Relaxed structures: ScAgF4

In ScAgF4, every Ag atom was replaced by Na, K or Au. Each began in the structure of ScAgF4, and the atoms and the lattice relaxed within its symmetry.

ScAgF4 (P4/mmm), relaxed in WC (GPAW):
{"group": "P4/mmm", "cell": {"a": 3.573, "c": 5.873}, "sites": [["Ag", "1a", 0, 0, 0], ["F", "4i", 0, 0.5, 0.2979], ["Sc", "1d", 0.5, 0.5, 0.5]]}

ScAgF4 (P4/mmm), relaxed in MS-PBEl (VASP):
{"group": "P4/mmm", "cell": {"a": 3.644, "c": 6.016}, "sites": [["Ag", "1a", 0, 0, 0], ["F", "4i", 0, 0.5, 0.3003], ["Sc", "1d", 0.5, 0.5, 0.5]]}

ScAgF4 (P4/mmm), relaxed in rev-vdW-DF2 (CP2K):
{"group": "P4/mmm", "cell": {"a": 3.601, "c": 5.977}, "sites": [["Ag", "1a", 0, 0, 0], ["F", "4i", 0, 0.5, 0.2996], ["Sc", "1d", 0.5, 0.5, 0.5]]}

ScNaF4 (P4/mmm), unstable to distortion according to a learned potential, relaxed in PBEsol (our DFT code):
{"group": "P4/mmm", "cell": {"a": 3.572, "c": 5.418}, "sites": [["F", "4i", 0, 0.5, 0.2801], ["Na", "1a", 0, 0, 0], ["Sc", "1d", 0.5, 0.5, 0.5]]}

ScNaF4 (P4/mmm), unstable to distortion according to a learned potential, relaxed in WC (GPAW):
{"group": "P4/mmm", "cell": {"a": 3.572, "c": 5.431}, "sites": [["F", "4i", 0, 0.5, 0.2806], ["Na", "1a", 0, 0, 0], ["Sc", "1d", 0.5, 0.5, 0.5]]}

ScNaF4 (P4/mmm), unstable to distortion according to a learned potential, relaxed in MS-PBEl (VASP):
{"group": "P4/mmm", "cell": {"a": 3.633, "c": 5.5}, "sites": [["F", "4i", 0, 0.5, 0.2804], ["Na", "1a", 0, 0, 0], ["Sc", "1d", 0.5, 0.5, 0.5]]}

ScNaF4 (P4/mmm), unstable to distortion according to a learned potential, relaxed in rev-vdW-DF2 (CP2K):
{"group": "P4/mmm", "cell": {"a": 3.602, "c": 5.458}, "sites": [["F", "4i", 0, 0.5, 0.2798], ["Na", "1a", 0, 0, 0], ["Sc", "1d", 0.5, 0.5, 0.5]]}

ScKF4 (P4/mmm), unstable to distortion according to a learned potential, relaxed in PBEsol (our DFT code):
{"group": "P4/mmm", "cell": {"a": 3.608, "c": 6.141}, "sites": [["F", "4i", 0, 0.5, 0.3067], ["K", "1a", 0, 0, 0], ["Sc", "1d", 0.5, 0.5, 0.5]]}

ScKF4 (P4/mmm), unstable to distortion according to a learned potential, relaxed in WC (GPAW):
{"group": "P4/mmm", "cell": {"a": 3.607, "c": 6.137}, "sites": [["F", "4i", 0, 0.5, 0.3064], ["K", "1a", 0, 0, 0], ["Sc", "1d", 0.5, 0.5, 0.5]]}

ScKF4 (P4/mmm), unstable to distortion according to a learned potential, relaxed in MS-PBEl (VASP):
{"group": "P4/mmm", "cell": {"a": 3.679, "c": 6.301}, "sites": [["F", "4i", 0, 0.5, 0.3089], ["K", "1a", 0, 0, 0], ["Sc", "1d", 0.5, 0.5, 0.5]]}

ScKF4 (P4/mmm), unstable to distortion according to a learned potential, relaxed in rev-vdW-DF2 (CP2K):
{"group": "P4/mmm", "cell": {"a": 3.637, "c": 6.187}, "sites": [["F", "4i", 0, 0.5, 0.3062], ["K", "1a", 0, 0, 0], ["Sc", "1d", 0.5, 0.5, 0.5]]}

ScAuF4 (P4/mmm), unstable to distortion according to a learned potential, relaxed in PBEsol (our DFT code):
{"group": "P4/mmm", "cell": {"a": 3.552, "c": 6.094}, "sites": [["Au", "1a", 0, 0, 0], ["F", "4i", 0, 0.5, 0.3052], ["Sc", "1d", 0.5, 0.5, 0.5]]}

ScAuF4 (P4/mmm), unstable to distortion according to a learned potential, relaxed in WC (GPAW):
{"group": "P4/mmm", "cell": {"a": 3.551, "c": 6.103}, "sites": [["Au", "1a", 0, 0, 0], ["F", "4i", 0, 0.5, 0.3054], ["Sc", "1d", 0.5, 0.5, 0.5]]}

ScAuF4 (P4/mmm), unstable to distortion according to a learned potential, relaxed in MS-PBEl (VASP):
{"group": "P4/mmm", "cell": {"a": 3.623, "c": 6.212}, "sites": [["Au", "1a", 0, 0, 0], ["F", "4i", 0, 0.5, 0.3067], ["Sc", "1d", 0.5, 0.5, 0.5]]}

ScAuF4 (P4/mmm), unstable to distortion according to a learned potential, relaxed in r2SCAN+D3(BJ)-ATM (our DFT code):
{"group": "P4/mmm", "cell": {"a": 3.554, "c": 6.115}, "sites": [["Au", "1a", 0, 0, 0], ["F", "4i", 0, 0.5, 0.3055], ["Sc", "1d", 0.5, 0.5, 0.5]]}

ScAuF4 (P4/mmm), unstable to distortion according to a learned potential, relaxed in rev-vdW-DF2 (CP2K):
{"group": "P4/mmm", "cell": {"a": 3.577, "c": 6.192}, "sites": [["Au", "1a", 0, 0, 0], ["F", "4i", 0, 0.5, 0.3065], ["Sc", "1d", 0.5, 0.5, 0.5]]}

ScKF4 (P4/mmm), held on the lattice of ScAgF4, relaxed in r2SCAN (our DFT code):
{"group": "P4/mmm", "cell": {"a": 3.585, "c": 5.898}, "sites": [["F", "4i", 0, 0.5, 0.3012], ["K", "1a", 0, 0, 0], ["Sc", "1d", 0.5, 0.5, 0.5]]}

ScKF4 (P4/mmm), held on the lattice of ScAgF4, relaxed in PBEsol (our DFT code):
{"group": "P4/mmm", "cell": {"a": 3.575, "c": 5.875}, "sites": [["F", "4i", 0, 0.5, 0.3009], ["K", "1a", 0, 0, 0], ["Sc", "1d", 0.5, 0.5, 0.5]]}

ScKF4 (P4/mmm), held on the lattice of ScAgF4, relaxed in WC (GPAW):
{"group": "P4/mmm", "cell": {"a": 3.572, "c": 5.874}, "sites": [["F", "4i", 0, 0.5, 0.3007], ["K", "1a", 0, 0, 0], ["Sc", "1d", 0.5, 0.5, 0.5]]}

ScKF4 (P4/mmm), held on the lattice of ScAgF4, relaxed in MS-PBEl (VASP):
{"group": "P4/mmm", "cell": {"a": 3.644, "c": 6.016}, "sites": [["F", "4i", 0, 0.5, 0.3029], ["K", "1a", 0, 0, 0], ["Sc", "1d", 0.5, 0.5, 0.5]]}

ScKF4 (P4/mmm), held on the lattice of ScAgF4, relaxed in rev-vdW-DF2 (CP2K):
{"group": "P4/mmm", "cell": {"a": 3.601, "c": 5.976}, "sites": [["F", "4i", 0, 0.5, 0.3015], ["K", "1a", 0, 0, 0], ["Sc", "1d", 0.5, 0.5, 0.5]]}
